Relaxed surfaces of WB3 (R-3m)

Miller indices refer to the conventional cell with roughly a = 5.2 Å, c = 9.4 Å. A slab's termination, or an adsorbate's site, needn't be the most stable one. Unless it was free, the lattice is the bulk crystal's, which may come from another functional.

A (0001) slab with B6 beyond the crystal's formula (24 B and 6 W atoms), relaxed in r2SCAN:
30
Lattice="5.1966 0 0 -2.5983 4.5004 0 0 0 24.1182" pbc="T T F"
B -0.822 1.515 7.299
B 0.832 1.494 7.303
B -1.697 3.031 7.299
B -0.889 4.474 7.303
B 3.296 0.306 7.598
B 1.913 2.701 7.598
W 0.026 3.015 8.968
W 2.573 4.486 8.952
B 1.726 0.01 10.489
B 3.472 0.012 10.501
B 0.871 1.49 10.489
B 4.328 1.495 10.489
B 1.747 3 10.501
B 3.459 3 10.489
W -0.003 2.999 12.039
W 2.601 1.502 12.079
B -0.86 1.5 13.629
B 0.852 1.5 13.617
B -1.729 3.005 13.629
B 1.727 3.011 13.629
B -0.873 4.488 13.617
B 0.872 4.491 13.629
W 0.026 0.015 15.166
W 2.572 1.485 15.15
B 0.686 1.799 16.52
B -0.697 4.195 16.52
B 3.487 0.027 16.815
B 4.295 1.469 16.819
B 1.767 3.007 16.815
B 3.42 2.985 16.819

A (0001) slab (48 B and 16 W atoms), relaxed in r2SCAN:
64
Lattice="5.1966 0 0 0 9.0009 0 0 0 27.2442" pbc="T T F"
B 0.864 1.515 7.355
B 4.333 1.515 7.355
B 1.763 2.908 7.548
B 3.433 2.908 7.548
B 1.766 0.127 7.561
B 3.43 0.127 7.561
W 0 0.063 8.943
W 0 2.963 8.951
W 2.598 4.306 9.029
W 2.598 7.729 8.998
B 1.721 6.005 10.376
B 3.476 6.005 10.376
B 0.851 7.496 10.443
B 4.346 7.496 10.443
B 1.716 0.021 10.543
B 3.481 0.021 10.543
B 0.865 1.499 10.522
B 4.332 1.499 10.522
B 1.737 2.999 10.539
B 3.459 2.999 10.539
B 0.87 4.522 10.454
B 4.327 4.522 10.454
W 0 3.013 12.039
W 2.598 7.482 12.017
W 2.598 1.497 12.105
W 0 6.004 12.052
B 0.855 1.5 13.622
B 4.342 1.5 13.622
B 1.727 3.024 13.623
B 3.47 3.024 13.623
B 0.866 4.502 13.627
B 4.33 4.502 13.627
B 1.739 6.001 13.622
B 3.457 6.001 13.622
B 0.866 7.5 13.617
B 4.33 7.5 13.617
B 1.727 8.977 13.621
B 3.47 8.977 13.621
W 2.598 1.504 15.139
W 2.598 4.519 15.227
W 0 5.997 15.192
W 0 8.988 15.205
B 1.737 0.001 16.705
B 3.459 0.001 16.705
B 0.865 1.501 16.722
B 4.332 1.501 16.722
B 1.716 2.98 16.701
B 3.481 2.98 16.701
B 0.851 4.506 16.801
B 4.346 4.506 16.801
B 0.87 7.479 16.79
B 4.327 7.479 16.79
B 1.721 5.996 16.868
B 3.476 5.996 16.868
W 2.598 4.272 18.246
W 2.598 7.695 18.215
W 0 0.038 18.294
W 0 2.937 18.301
B 1.763 0.092 19.696
B 3.433 0.092 19.696
B 1.766 2.874 19.683
B 3.43 2.874 19.683
B 0.864 1.485 19.889
B 4.333 1.485 19.889

A (0001) slab with B6 beyond the crystal's formula (48 B and 14 W atoms), relaxed in r2SCAN:
62
Lattice="5.1966 0 0 0 9.0009 0 0 0 27.2323" pbc="T T F"
W 0 8.958 7.663
B 0.911 7.437 8.849
B 4.286 7.437 8.849
B 1.755 0.002 8.927
B 3.441 0.002 8.927
B 0.903 1.51 8.874
B 4.293 1.51 8.874
B 1.759 2.991 8.92
B 3.438 2.991 8.92
B 0.839 4.528 8.945
B 4.358 4.528 8.945
B 1.751 5.977 8.856
B 3.446 5.977 8.856
W 0 0.011 10.513
W 0 3.024 10.495
W 2.598 4.499 10.469
W 2.598 7.511 10.527
B 1.742 2.999 12.042
B 3.454 2.999 12.042
B 0.873 4.512 12.037
B 4.323 4.512 12.037
B 1.726 5.993 12.041
B 3.471 5.993 12.041
B 0.856 7.502 12.05
B 4.341 7.502 12.05
B 1.728 0.012 12.062
B 3.469 0.012 12.062
B 0.873 1.494 12.051
B 4.323 1.494 12.051
W 2.598 1.5 13.643
W 0 3.001 13.589
W 0 6.004 13.635
W 2.598 7.497 13.597
B 0.856 1.502 15.191
B 4.341 1.502 15.191
B 1.725 3.006 15.181
B 3.472 3.006 15.181
B 0.87 4.489 15.171
B 4.326 4.489 15.171
B 1.743 5.999 15.183
B 3.454 5.999 15.183
B 0.873 7.508 15.191
B 4.324 7.508 15.191
B 1.725 8.99 15.195
B 3.472 8.99 15.195
W 2.598 1.476 16.737
W 2.598 4.489 16.719
W 0 5.99 16.705
W 0 0.001 16.764
B 0.84 1.509 18.312
B 4.357 1.509 18.312
B 0.843 4.498 18.305
B 4.354 4.498 18.305
B 1.76 8.973 18.288
B 3.437 8.973 18.288
B 1.695 2.99 18.359
B 3.502 2.99 18.359
B 1.688 6.064 18.383
B 3.509 6.064 18.383
B 0.847 7.524 18.376
B 4.349 7.524 18.376
W 2.598 4.543 19.57
